Relaxed structures from a DFT study of an 8-layer stack of WS2 in AbA BcB CaC AbA BcB CaC AbA BcB stacking; sites lettered from the bottom, anions in capitals

They can include metastable forms, forms that only their symmetry keeps from distorting, and reference structures, such as a clean host or a free molecule. Many lattices were held, and may come from another functional.

A free-standing sheet (16 S and 8 W atoms), relaxed in r2SCAN+rVV10:
24
Lattice="2.7482 -1.5867 0 2.7482 1.5867 0 0 0 62" pbc="T T F"
S 0 0 7.547
W 1.832 0 9.112
S 0 0 10.677
S 1.832 0 13.809
W 3.664 0 15.373
S 1.832 0 16.938
S 3.664 0 20.061
W 0 0 21.625
S 3.664 0 23.19
S 0 0 26.311
W 1.832 0 27.875
S 0 0 29.44
S 1.832 0 32.56
W 3.664 0 34.124
S 1.832 0 35.69
S 3.664 0 38.81
W 0 0 40.374
S 3.664 0 41.939
S 0 0 45.062
W 1.832 0 46.626
S 0 0 48.191
S 1.832 0 51.323
W 3.664 0 52.888
S 1.832 0 54.453

A free-standing sheet (16 S and 8 W atoms), relaxed in rev-vdW-DF2:
24
Lattice="2.7455 -1.5851 0 2.7455 1.5851 0 0 0 62" pbc="T T F"
S 0 0 7.691
W 1.83 0 9.269
S 0 0 10.849
S 1.83 0 13.899
W 3.661 0 15.478
S 1.83 0 17.058
S 3.661 0 20.108
W 0 0 21.687
S 3.661 0 23.267
S 0 0 26.316
W 1.83 0 27.895
S 0 0 29.475
S 1.83 0 32.525
W 3.661 0 34.104
S 1.83 0 35.684
S 3.661 0 38.734
W 0 0 40.312
S 3.661 0 41.892
S 0 0 44.942
W 1.83 0 46.521
S 0 0 48.101
S 1.83 0 51.152
W 3.661 0 52.731
S 1.83 0 54.309

A free-standing sheet (16 S and 8 W atoms), relaxed in optB86b-vdW:
24
Lattice="2.7439 -1.5842 0 2.7439 1.5842 0 0 0 62" pbc="T T F"
S 0 0 7.634
W 1.829 0 9.213
S 0 0 10.793
S 1.829 0 13.861
W 3.659 0 15.44
S 1.829 0 17.021
S 3.659 0 20.085
W 0 0 21.664
S 3.659 0 23.245
S 0 0 26.309
W 1.829 0 27.888
S 0 0 29.468
S 1.829 0 32.532
W 3.659 0 34.111
S 1.829 0 35.692
S 3.659 0 38.755
W 0 0 40.335
S 3.659 0 41.915
S 0 0 44.98
W 1.829 0 46.559
S 0 0 48.14
S 1.829 0 51.207
W 3.659 0 52.787
S 1.829 0 54.366

A free-standing sheet (16 S and 8 W atoms), relaxed in LDA:
24
Lattice="2.7114 -1.5654 0 2.7114 1.5654 0 0 0 62" pbc="T T F"
S 0 0 8.191
W 1.808 0 9.756
S 0 0 11.322
S 1.808 0 14.259
W 3.615 0 15.825
S 1.808 0 17.391
S 3.615 0 20.33
W 0 0 21.896
S 3.615 0 23.462
S 0 0 26.4
W 1.808 0 27.965
S 0 0 29.532
S 1.808 0 32.468
W 3.615 0 34.034
S 1.808 0 35.6
S 3.615 0 38.538
W 0 0 40.103
S 3.615 0 41.67
S 0 0 44.609
W 1.808 0 46.174
S 0 0 47.741
S 1.808 0 50.679
W 3.615 0 52.244
S 1.808 0 53.809
